Relaxed structures: R-3m Bi2Te3(0001) on Cmcm DyCl3(010)

4 cells of Bi2Te3(0001) on 2 of DyCl3(010), with [10-10] along [100]; the film is strained by −0.7% and −3.7% in the plane and +2.7% along its normal. The learned potential PET-MAD placed the film on the substrate, for up to three pairs of terminations. DFT then relaxed up to 6 Å on each side of the interface, with the rest of the substrate held and the rest of the film rigid, and the same atoms of each slab alone.

The interface (24 Bi, 48 Cl, 16 Dy and 36 Te atoms), relaxed in r2SCAN+rVV10:
124
Lattice="7.5538 0 0 0 8.4633 0 0 0 67.2" pbc="T T F"
Cl 1.888 2.116 6.592
Cl 5.665 2.116 6.592
Cl 0 4.809 7.324
Cl 3.777 4.809 7.324
Cl 0 7.885 7.324
Cl 3.777 7.885 7.324
Dy 0 2.116 8.437
Dy 3.777 2.116 8.437
Dy 1.887 6.348 8.657
Dy 5.664 6.348 8.657
Cl 1.889 0.564 9.747
Cl 5.666 0.564 9.747
Cl 1.889 3.667 9.747
Cl 5.666 3.667 9.747
Cl 0 6.349 10.503
Cl 3.777 6.349 10.503
Cl 0 2.116 12.511
Cl 3.777 2.116 12.511
Cl 1.889 4.795 13.24
Cl 5.665 4.795 13.24
Cl 1.889 7.9 13.24
Cl 5.665 7.9 13.24
Dy 1.889 2.116 14.367
Dy 5.665 2.116 14.367
Dy 0 6.348 14.528
Dy 3.777 6.348 14.528
Cl 0 0.564 15.655
Cl 3.777 0.564 15.655
Cl 0 3.668 15.655
Cl 3.777 3.668 15.655
Cl 1.889 6.348 16.383
Cl 5.665 6.348 16.383
Cl 1.889 2.116 18.41
Cl 5.665 2.116 18.41
Cl 0 4.795 19.139
Cl 3.777 4.795 19.139
Cl 0 7.9 19.139
Cl 3.777 7.9 19.139
Dy 0 2.116 20.266
Dy 3.777 2.116 20.266
Dy 1.889 6.348 20.427
Dy 5.665 6.348 20.427
Cl 1.889 0.564 21.554
Cl 5.665 0.564 21.554
Cl 1.889 3.668 21.554
Cl 5.665 3.668 21.554
Cl 0 6.348 22.283
Cl 3.777 6.348 22.283
Cl 3.769 2.115 24.289
Cl 7.546 2.113 24.291
Cl 1.871 4.788 25.038
Cl 5.668 4.789 25.037
Cl 1.882 7.902 25.038
Cl 5.657 7.902 25.038
Dy 1.88 2.114 26.146
Dy 5.658 2.114 26.145
Dy 3.769 6.346 26.322
Dy 7.546 6.345 26.341
Cl 7.546 0.561 27.45
Cl 3.769 3.664 27.436
Cl 3.769 0.579 27.463
Cl 7.546 3.651 27.477
Cl 1.892 6.345 28.172
Cl 5.646 6.346 28.173
Te 7.536 1.428 31.287
Te 3.762 3.551 31.29
Te 7.541 5.647 31.323
Te 3.761 7.779 31.301
Bi 2.478 1.432 33.044
Bi 6.251 3.537 33.059
Bi 2.479 5.661 33.058
Bi 6.252 7.775 33.054
Te 4.961 1.425 35.142
Te 1.19 3.544 35.14
Te 4.974 5.66 35.141
Te 1.194 7.779 35.138
Bi 7.447 1.427 37.23
Bi 3.67 3.543 37.23
Bi 7.447 5.659 37.23
Bi 3.67 7.775 37.23
Te 2.393 1.429 38.999
Te 6.17 3.545 38.999
Te 2.393 5.66 38.999
Te 6.17 7.776 38.999
Te 4.977 1.429 42.096
Te 1.2 3.545 42.096
Te 4.977 5.66 42.096
Te 1.2 7.776 42.096
Bi 7.478 1.427 43.864
Bi 3.701 3.543 43.864
Bi 7.478 5.659 43.864
Bi 3.701 7.775 43.864
Te 2.426 1.428 45.954
Te 6.203 3.543 45.954
Te 2.426 5.659 45.954
Te 6.203 7.775 45.954
Bi 4.929 1.427 48.042
Bi 1.152 3.543 48.042
Bi 4.929 5.659 48.042
Bi 1.152 7.775 48.042
Te 7.429 1.429 49.811
Te 3.652 3.545 49.811
Te 7.429 5.66 49.811
Te 3.652 7.776 49.811
Te 2.459 1.429 52.908
Te 6.236 3.545 52.908
Te 2.459 5.66 52.908
Te 6.236 7.776 52.908
Bi 4.96 1.427 54.675
Bi 1.183 3.543 54.675
Bi 4.96 5.659 54.675
Bi 1.183 7.775 54.675
Te 7.444 1.43 56.755
Te 3.668 3.546 56.755
Te 7.444 5.662 56.755
Te 3.668 7.778 56.755
Bi 2.376 1.431 58.861
Bi 6.153 3.547 58.861
Bi 2.376 5.662 58.861
Bi 6.153 7.778 58.861
Te 4.869 1.433 60.616
Te 1.092 3.549 60.616
Te 4.869 5.665 60.616
Te 1.092 7.78 60.616

The strained slab of R-3m Bi2Te3(0001) alone (24 Bi and 36 Te atoms), relaxed in r2SCAN+rVV10:
60
Lattice="7.5538 0 0 0 8.4633 0 0 0 43.2" pbc="T T F"
Te 7.535 1.427 6.936
Te 3.759 3.541 6.937
Te 7.536 5.657 6.937
Te 3.761 7.773 6.937
Bi 2.477 1.427 8.694
Bi 6.256 3.545 8.695
Bi 2.478 5.661 8.692
Bi 6.256 7.776 8.694
Te 4.963 1.428 10.798
Te 1.189 3.546 10.798
Te 4.963 5.66 10.799
Te 1.188 7.777 10.798
Bi 7.442 1.428 12.878
Bi 3.665 3.544 12.878
Bi 7.442 5.66 12.878
Bi 3.665 7.775 12.878
Te 2.387 1.429 14.647
Te 6.164 3.545 14.647
Te 2.387 5.661 14.647
Te 6.164 7.777 14.647
Te 4.972 1.429 17.744
Te 1.195 3.545 17.744
Te 4.972 5.661 17.744
Te 1.195 7.777 17.744
Bi 7.473 1.428 19.511
Bi 3.696 3.543 19.511
Bi 7.473 5.659 19.511
Bi 3.696 7.775 19.511
Te 2.421 1.428 21.601
Te 6.198 3.544 21.601
Te 2.421 5.66 21.601
Te 6.198 7.776 21.601
Bi 4.924 1.428 23.69
Bi 1.147 3.544 23.69
Bi 4.924 5.66 23.69
Bi 1.147 7.775 23.69
Te 7.423 1.429 25.459
Te 3.646 3.545 25.459
Te 7.423 5.661 25.459
Te 3.646 7.777 25.459
Te 2.454 1.429 28.556
Te 6.231 3.545 28.556
Te 2.454 5.661 28.556
Te 6.231 7.777 28.556
Bi 4.955 1.428 30.323
Bi 1.178 3.543 30.323
Bi 4.955 5.659 30.323
Bi 1.178 7.775 30.323
Te 7.439 1.431 32.403
Te 3.662 3.546 32.403
Te 7.439 5.662 32.403
Te 3.662 7.778 32.403
Bi 2.371 1.431 34.509
Bi 6.148 3.547 34.509
Bi 2.371 5.663 34.509
Bi 6.148 7.779 34.509
Te 4.863 1.433 36.264
Te 1.086 3.549 36.264
Te 4.863 5.665 36.264
Te 1.086 7.781 36.264
